Relaxed structures from a DFT study of an ordered monolayer of the thiol C12H10S (R-SH → RS* + ½ H2, R = biphenyl-4-yl) on bare Mo(110)

They can include metastable forms, forms that only their symmetry keeps from distorting, and reference structures, such as a clean host or a free molecule. Many lattices were held, and may come from another functional. Learned potentials proposed many of the starting structures, and made any amorphous part.

A slab (24 C, 18 H, 24 Mo and 2 S atoms), relaxed in rev-vdW-DF2 with the first 12 atoms held:
68
Lattice="0 7.7012 0 -5.4456 0 0 0 0 36" pbc="T T F"
Mo -4.538 1.284 1
Mo -1.815 1.284 1
Mo -2.723 3.851 1
Mo 0 3.851 1
Mo -3.63 6.418 1
Mo -0.908 6.418 1
Mo -2.723 0 3.223
Mo 0 0 3.223
Mo -3.63 2.567 3.223
Mo -0.908 2.567 3.223
Mo -4.538 5.134 3.223
Mo -1.815 5.134 3.223
Mo -1.825 1.265 5.431
Mo -2.718 3.866 5.448
Mo -3.626 6.426 5.448
Mo -4.55 1.29 5.473
Mo -5.436 3.849 5.465
Mo -0.906 6.41 5.453
Mo -0.017 0.053 7.646
Mo -3.584 2.539 7.647
Mo -0.95 2.596 7.616
Mo -4.514 5.089 7.636
Mo -1.89 5.183 7.682
Mo -2.652 7.658 7.655
S -0.48 4.186 9.4
S -3.992 0.853 9.458
H -1.818 7.077 10.823
C -3.682 0.422 11.17
H -2.494 3.061 11.166
C -0.597 4.105 11.179
H -4.163 5.133 11.486
C -2.556 7.394 11.569
H -0.065 1.383 11.809
C -1.665 3.43 11.78
C -4.988 4.59 11.957
C -4.627 0.821 12.12
C -2.391 7.067 12.915
C -1.644 3.194 13.151
H -1.505 6.488 13.188
C -4.979 4.342 13.327
C -4.451 0.488 13.458
H -2.482 2.64 13.58
H -4.128 4.713 13.902
C -3.331 7.452 13.896
C -0.56 3.609 13.957
H -5.216 0.811 14.165
H -1.286 6.031 15.081
C -3.171 7.09 15.328
H -2.345 2.13 15.449
C -0.481 3.255 15.398
H -4.03 4.264 15.783
C -2.062 6.347 15.781
H -5.004 0.355 16.013
C -1.483 2.48 16.017
C -4.838 3.659 16.199
C -4.127 7.472 16.293
C -1.922 5.992 17.122
C -1.409 2.135 17.366
H -1.052 5.41 17.431
C -4.764 3.314 17.547
C -3.986 7.118 17.633
H -2.203 1.526 17.802
C -0.327 2.554 18.143
H -3.904 3.649 18.132
C -2.883 6.375 18.058
H -4.753 7.43 18.347
H -2.773 6.095 19.11
H -0.267 2.286 19.2

A slab (24 C, 18 H, 24 Mo and 2 S atoms), relaxed in rev-vdW-DF2 with the first 12 atoms held:
68
Lattice="-8.1684 0 0 -0.9076 -5.1342 0 0 0 36" pbc="T T F"
Mo -8.168 -3.851 1
Mo -5.446 -3.851 1
Mo -2.723 -3.851 1
Mo -6.353 -1.284 1
Mo -3.63 -1.284 1
Mo -0.908 -1.284 1
Mo -7.261 -2.567 3.223
Mo -4.538 -2.567 3.223
Mo -1.815 -2.567 3.223
Mo -5.446 0 3.223
Mo -2.723 0 3.223
Mo 0 0 3.223
Mo -5.462 -3.863 5.448
Mo -2.709 -3.825 5.434
Mo -6.34 -1.259 5.435
Mo -0.925 -1.295 5.447
Mo -8.168 -3.853 5.46
Mo -3.63 -1.286 5.459
Mo -3.642 -5.124 7.587
Mo -7.273 -2.553 7.585
Mo -4.562 -2.581 7.595
Mo -0.024 -0.007 7.593
Mo -6.364 -5.132 7.719
Mo -1.828 -2.562 7.713
S -7.901 -4.002 9.405
S -3.41 -1.406 9.408
H -2.536 -4.776 10.759
C -2.937 -1.317 11.139
C -7.497 -3.929 11.152
H -8.231 -1.907 11.328
H -5.78 -0.797 11.266
C -2.036 -0.318 11.52
C -6.881 -4.999 11.805
H -4.182 -2.962 11.802
C -7.758 -2.746 11.845
C -3.464 -2.189 12.095
C -1.654 -0.206 12.851
C -6.509 -4.865 13.141
H -1.842 -4.558 13.102
C -7.386 -2.629 13.18
C -3.074 -2.063 13.428
H -5.113 -0.58 13.617
H -7.592 -1.684 13.682
C -2.161 -1.07 13.844
C -6.736 -3.676 13.862
H -3.51 -2.758 14.151
H -1.311 -4.377 14.937
C -6.295 -3.524 15.273
C -1.742 -0.934 15.262
H -7.046 -1.499 15.52
H -4.503 -0.367 15.453
C -1.737 -5.071 15.666
C -5.621 -4.556 15.952
H -2.955 -2.578 16.02
C -6.531 -2.336 15.99
C -2.236 -1.794 16.263
C -1.339 -4.942 16.995
C -5.218 -4.411 17.278
H -8.785 -4.165 17.259
C -6.128 -2.19 17.315
C -1.838 -1.664 17.592
H -6.327 -1.249 17.83
H -3.793 -0.101 17.769
C -5.469 -3.228 17.972
C -0.936 -0.669 17.97
H -2.247 -2.352 18.338
H -5.151 -3.115 19.012
H -0.621 -0.572 19.012

A slab (24 C, 18 H, 24 Mo and 2 S atoms), relaxed in rev-vdW-DF2 with the first 12 atoms held:
68
Lattice="-8.1684 0 0 -0.9076 -5.1342 0 0 0 36" pbc="T T F"
Mo -8.168 -3.851 1
Mo -5.446 -3.851 1
Mo -2.723 -3.851 1
Mo -6.353 -1.284 1
Mo -3.63 -1.284 1
Mo -0.908 -1.284 1
Mo -7.261 -2.567 3.223
Mo -4.538 -2.567 3.223
Mo -1.815 -2.567 3.223
Mo -5.446 0 3.223
Mo -2.723 0 3.223
Mo 0 0 3.223
Mo -2.718 -3.873 5.437
Mo -8.163 -3.842 5.405
Mo -5.451 -3.83 5.44
Mo -6.354 -1.266 5.469
Mo -3.63 -1.281 5.463
Mo -0.905 -1.299 5.462
Mo -3.703 -5.078 7.628
Mo -0.955 -5.093 7.619
Mo -7.217 -2.625 7.647
Mo -4.468 -2.612 7.616
Mo -1.776 -2.561 7.65
Mo -5.492 -0.008 7.66
S -5.797 -1.689 9.427
S -1.391 -0.871 9.412
H -0.88 -3.939 10.776
H -4.726 -4.005 10.913
C -5.436 -1.974 11.157
C -1.285 -0.478 11.156
C -1.352 -4.566 11.543
C -4.957 -3.202 11.622
H -6.947 -5.112 11.687
H -2.589 -2.07 11.827
C -1.907 -1.271 12.124
C -5.698 -0.943 12.059
C -1.081 -4.365 12.891
C -4.771 -3.389 12.99
H -8.562 -3.557 13.151
H -4.386 -4.355 13.317
C -5.523 -1.147 13.423
C -1.62 -1.06 13.472
C -5.068 -2.379 13.931
C -0.718 -0.059 13.892
H -5.749 -0.319 14.096
H -2.107 -1.716 14.199
H -8.05 -3.353 14.997
H -4.167 -4.633 15.246
C -1.239 -5.032 15.316
C -4.905 -2.593 15.393
C -8.495 -4.038 15.724
C -4.427 -3.811 15.914
H -5.626 -0.626 15.986
H -1.549 -1.54 16.065
C -5.233 -1.585 16.321
C -0.842 -0.747 16.317
C -8.123 -3.894 17.06
C -4.282 -4.004 17.286
H -7.402 -3.119 17.33
H -3.922 -4.964 17.652
C -5.073 -1.774 17.692
C -0.477 -0.599 17.653
C -8.66 -4.733 18.037
C -4.594 -2.987 18.187
H -0.9 -1.279 18.398
H -5.335 -0.962 18.373
H -8.374 -4.615 19.085
H -4.471 -3.143 19.262

A slab (24 C, 18 H, 28 Mo and 2 S atoms), relaxed in rev-vdW-DF2 with the first 14 atoms held:
72
Lattice="4.538 10.2683 0 -3.6304 2.5671 0 0 0 36" pbc="T T F"
Mo -1.815 1.284 1
Mo -2.723 3.851 1
Mo 0 3.851 1
Mo -0.908 6.418 1
Mo 1.815 6.418 1
Mo 0.908 8.985 1
Mo 3.63 8.985 1
Mo 0 0 3.223
Mo -0.908 2.567 3.223
Mo -1.815 5.134 3.223
Mo 0.908 5.134 3.223
Mo 0 7.701 3.223
Mo 2.723 7.701 3.223
Mo 1.815 10.268 3.223
Mo -0.021 3.852 5.386
Mo 3.644 8.998 5.438
Mo -2.719 3.859 5.471
Mo -0.91 6.421 5.489
Mo 1.822 6.419 5.46
Mo 0.892 8.973 5.466
Mo 2.725 11.542 5.457
Mo -3.62 2.574 7.626
Mo -0.908 2.588 7.641
Mo -1.8 5.119 7.583
Mo 0.861 5.113 7.607
Mo 2.735 7.719 7.606
Mo 1.812 10.284 7.648
Mo -0.023 7.703 7.73
S 2.007 6.239 9.389
S -1.321 1.015 9.458
H -2.254 4.105 10.542
C -0.534 0.643 11.038
H 1.128 4.06 11.089
C 2.391 5.815 11.086
C -2.85 3.604 11.315
H 0.061 10.087 11.331
C 1.829 4.673 11.666
C -0.34 9.18 11.795
H 2.231 9.939 11.789
C 3.257 10.242 12.01
C -2.286 3.307 12.555
H -1.237 3.563 12.73
C -1.433 6.886 12.962
C 0.029 8.804 13.082
C 3.821 9.978 13.254
H -1.858 5.979 13.401
C -3.023 2.642 13.556
H 0.729 9.434 13.637
C -0.5 7.65 13.69
H 3.207 9.503 14.022
C -2.431 2.313 14.872
H -1.014 3.956 14.883
H 1.927 8.02 14.858
C -0.091 7.271 15.059
H 0.833 10.86 15.227
C -1.381 3.074 15.416
C 1.199 7.568 15.536
H 1.629 3.843 15.592
C 1.641 11.483 15.62
C -0.986 6.629 15.931
C -0.823 2.748 16.652
C 1.576 7.253 16.84
C 2.207 11.148 16.848
H -0.029 3.374 17.064
C -0.61 6.31 17.235
H 2.59 7.478 17.181
C -1.287 1.645 17.372
H 1.837 10.274 17.392
C 0.669 6.626 17.699
H -1.325 5.815 17.898
H -0.836 1.383 18.331
H 0.964 6.374 18.72

A slab (24 C, 18 H, 28 Mo and 2 S atoms), relaxed in rev-vdW-DF2 with the first 14 atoms held:
72
Lattice="-9.076 2.5671 0 -0.9076 -5.1342 0 0 0 36" pbc="T T F"
Mo -2.723 -3.851 1
Mo -9.076 -1.284 1
Mo -6.353 -1.284 1
Mo -3.63 -1.284 1
Mo -0.908 -1.284 1
Mo -7.261 1.283 1
Mo -4.538 1.284 1
Mo -7.261 -2.567 3.223
Mo -4.538 -2.567 3.223
Mo -1.815 -2.567 3.223
Mo -8.168 0 3.223
Mo -5.446 0 3.223
Mo -2.723 0 3.223
Mo 0 0 3.223
Mo -2.719 -3.832 5.448
Mo -9.085 -1.311 5.439
Mo -6.335 -1.266 5.433
Mo -4.551 1.277 5.442
Mo -3.628 -1.278 5.461
Mo -0.909 -1.283 5.476
Mo -7.265 1.276 5.451
Mo -4.562 -2.582 7.638
Mo -7.231 -2.549 7.615
Mo -8.17 -0.011 7.628
Mo -5.452 0 7.606
Mo -2.73 0.008 7.641
Mo -0.951 -5.094 7.66
Mo -1.772 -2.608 7.653
S -3.2 -1.611 9.407
S -7.589 1.565 9.379
H -2.158 -3.843 10.954
H -6.668 -2.059 11.009
C -2.981 -1.854 11.171
C -7.323 1.585 11.151
H -8.814 0.068 11.543
C -2.44 -3.049 11.655
C -7.235 -2.718 11.676
H -3.784 0.1 11.653
C -3.351 -0.827 12.044
C -8.045 0.715 11.973
C -2.249 -3.203 13.028
C -6.966 -2.762 13.044
C -7.754 0.671 13.336
H -1.81 -4.131 13.41
C -3.138 -0.989 13.414
H -6.178 -2.124 13.457
C -2.581 -2.172 13.923
C -6.761 1.497 13.889
H -8.31 -0.014 13.982
H -3.405 -0.18 14.099
H -5.586 -0.547 15.236
C -6.445 1.435 15.341
C -2.31 -2.322 15.379
H -0.667 -0.914 15.375
H -3.909 -3.741 15.722
H -8.156 -1.737 15.786
C -5.825 0.299 15.886
C -1.263 -1.605 15.979
C -3.074 -3.195 16.169
C -7.66 -2.625 16.19
C -5.499 0.245 17.242
C -0.966 -1.779 17.332
C -2.788 -3.357 17.526
C -7.352 -2.686 17.551
H -5.001 -0.643 17.64
H -9.211 1.342 17.776
H -3.393 -4.041 18.124
C -1.727 -2.658 18.108
C -5.811 1.32 18.078
H -7.606 -1.842 18.197
H -5.561 1.279 19.141
H -1.495 -2.796 19.166

A slab (24 C, 18 H, 28 Mo and 2 S atoms), relaxed in rev-vdW-DF2 with the first 14 atoms held:
72
Lattice="-9.076 2.5671 0 -0.9076 -5.1342 0 0 0 36" pbc="T T F"
Mo -2.723 -3.851 1
Mo -9.076 -1.284 1
Mo -6.353 -1.284 1
Mo -3.63 -1.284 1
Mo -0.908 -1.284 1
Mo -7.261 1.283 1
Mo -4.538 1.284 1
Mo -7.261 -2.567 3.223
Mo -4.538 -2.567 3.223
Mo -1.815 -2.567 3.223
Mo -8.168 0 3.223
Mo -5.446 0 3.223
Mo -2.723 0 3.223
Mo 0 0 3.223
Mo -2.705 -3.831 5.439
Mo -9.074 -1.302 5.445
Mo -6.34 -1.283 5.449
Mo -4.541 1.264 5.44
Mo -3.631 -1.271 5.456
Mo -0.905 -1.286 5.476
Mo -7.257 1.277 5.463
Mo -0.942 -5.109 7.643
Mo -7.241 -2.564 7.621
Mo -4.529 -2.59 7.602
Mo -1.772 -2.607 7.606
Mo -8.152 -0.011 7.64
Mo -2.692 0.009 7.644
Mo -5.437 -0.002 7.655
S -4.021 -1.065 9.414
S -7.673 1.61 9.425
H -0.818 -1.951 10.986
H -5.272 1.036 10.998
C -8.299 2.076 11.043
C -4.47 -0.969 11.151
H -7.722 -1.506 11.329
H -3.763 -2.974 11.566
C -0.311 -1.184 11.582
C -5.085 0.181 11.656
C -8.561 -2.054 11.772
C -4.236 -2.074 11.975
C -0.724 -0.895 12.879
C -5.458 0.223 12.999
C -8.996 -1.765 13.068
C -4.624 -2.021 13.315
H -1.577 -1.43 13.303
H -5.952 1.118 13.39
C -0.977 -5.053 13.649
H -8.49 -0.985 13.643
C -5.228 -0.872 13.848
H -4.446 -2.886 13.96
H -2.196 -2.867 14.757
C -1.377 -4.842 15.066
H -7.143 -2.317 15.161
C -5.606 -0.797 15.284
C -2.007 -3.66 15.484
H -4.134 0.718 15.748
H -8.806 0.927 15.709
C -6.627 -1.604 15.81
C -0.231 -0.716 16.015
C -4.949 0.103 16.138
C -2.408 -3.494 16.811
H -2.911 -2.569 17.111
C -7.004 -1.491 17.15
C -0.614 -0.543 17.346
H -7.819 -2.111 17.532
C -5.308 0.196 17.483
C -2.164 -4.502 17.746
C -6.344 -0.592 17.99
H -0.415 -1.338 18.069
H -4.779 0.898 18.133
H -2.474 -4.373 18.786
H -6.633 -0.509 19.04

A slab (12 C, 9 H, 16 Mo and 1 S atoms), relaxed in rev-vdW-DF2 with the first 8 atoms held:
38
Lattice="5.4456 0 0 -1.8152 5.1342 0 0 0 36" pbc="T T F"
Mo 0.908 1.284 1
Mo 3.63 1.284 1
Mo 0 3.851 1
Mo 2.723 3.851 1
Mo 0 0 3.223
Mo 2.723 0 3.223
Mo -0.908 2.567 3.223
Mo 1.815 2.567 3.223
Mo 3.645 1.275 5.411
Mo 0.91 1.278 5.486
Mo 2.729 3.85 5.485
Mo -0.004 3.853 5.457
Mo 1.852 2.537 7.579
Mo 0.926 5.114 7.644
Mo 5.372 0.057 7.664
Mo -0.897 2.55 7.65
S -0.392 4.134 9.462
H 2.412 3.567 10.619
C -1.454 5.037 10.615
H 1.808 1.489 10.839
C 2.78 4.497 11.06
C 0.848 1.09 11.182
C 3.872 0.02 12.05
C 0.134 1.716 12.197
H 1.094 4.742 12.357
C 4.348 1.201 12.654
H 0.567 2.598 12.674
H -0.955 3.814 13.45
C 3.612 1.854 13.758
C 3.823 3.211 14.069
H 2.521 0.078 14.361
C 2.689 1.14 14.547
C 3.151 3.823 15.125
H 3.316 4.884 15.324
C 2.01 1.755 15.599
C 2.237 3.101 15.895
H 1.305 1.175 16.199
H 1.7 3.585 16.714

A slab (12 C, 9 H, 16 Mo and 1 S atoms), relaxed in rev-vdW-DF2 with the first 8 atoms held:
38
Lattice="3.6304 5.1342 0 -3.6304 2.5671 0 0 0 36" pbc="T T F"
Mo -1.815 1.284 1
Mo 0.908 1.284 1
Mo 0 3.851 1
Mo 2.723 3.851 1
Mo 0 0 3.223
Mo -0.908 2.567 3.223
Mo 1.815 2.567 3.223
Mo 0.908 5.134 3.223
Mo -1.801 1.285 5.413
Mo 0.902 1.28 5.477
Mo -0.006 3.857 5.459
Mo -0.903 6.419 5.472
Mo -0.891 2.544 7.646
Mo -1.816 5.122 7.635
Mo 0.939 5.125 7.634
Mo 3.588 5.153 7.58
S -0.379 4.191 9.46
H -0.031 6.888 10.37
C -1.157 5.098 10.808
C -0.784 6.428 11.025
H -2.387 3.454 11.481
C -2.098 4.496 11.648
C 2.27 4.584 12.061
H 2.587 5.62 12.196
C 0.97 2.663 12.691
C 1.32 4.009 12.929
H 0.234 2.169 13.329
H -2.101 1.574 13.419
C 0.742 4.783 14.053
C 0.964 6.169 14.181
H -0.227 3.09 15.014
C -0.036 4.165 15.052
H -2.99 2.837 15.315
C 0.451 6.895 15.255
C -0.561 4.891 16.119
C -0.319 6.262 16.232
H -1.164 4.378 16.873
H 2.89 4.266 17.061

A slab (12 C, 9 H, 16 Mo and 1 S atoms), relaxed in rev-vdW-DF2 with the first 8 atoms held:
38
Lattice="-5.4456 0 0 -0.9076 -5.1342 0 0 0 36" pbc="T T F"
Mo -5.446 -3.851 1
Mo -2.723 -3.851 1
Mo -3.63 -1.284 1
Mo -0.908 -1.284 1
Mo -4.538 -2.567 3.223
Mo -1.815 -2.567 3.223
Mo -2.723 0 3.223
Mo 0 0 3.223
Mo -3.644 -1.293 5.442
Mo -5.447 -3.852 5.479
Mo -2.72 -3.855 5.461
Mo -0.913 -1.261 5.452
Mo -1.831 -2.561 7.634
Mo -4.573 -2.528 7.591
Mo -5.395 -0.026 7.641
Mo -2.742 -0.012 7.651
S -2.321 -4.131 9.45
H -5.279 -3.262 10.678
C -1.37 -4.774 10.839
C -5.648 -4.121 11.247
H -1.849 -1.252 11.235
C -0.941 -0.736 11.563
C -4.971 -4.559 12.38
H -4.067 -4.019 12.671
C -0.255 -1.16 12.697
C -4.527 -0.517 13.145
H -0.658 -2.014 13.24
H -3.108 -4.655 14.234
C -3.826 -0.96 14.377
C -2.636 -0.339 14.809
H -5.247 -2.525 14.898
C -4.328 -2.008 15.177
C -1.985 -0.74 15.974
C -3.681 -2.406 16.345
H -1.063 -0.235 16.272
C -2.502 -1.778 16.752
H -4.099 -3.224 16.936
H -1.991 -2.094 17.664
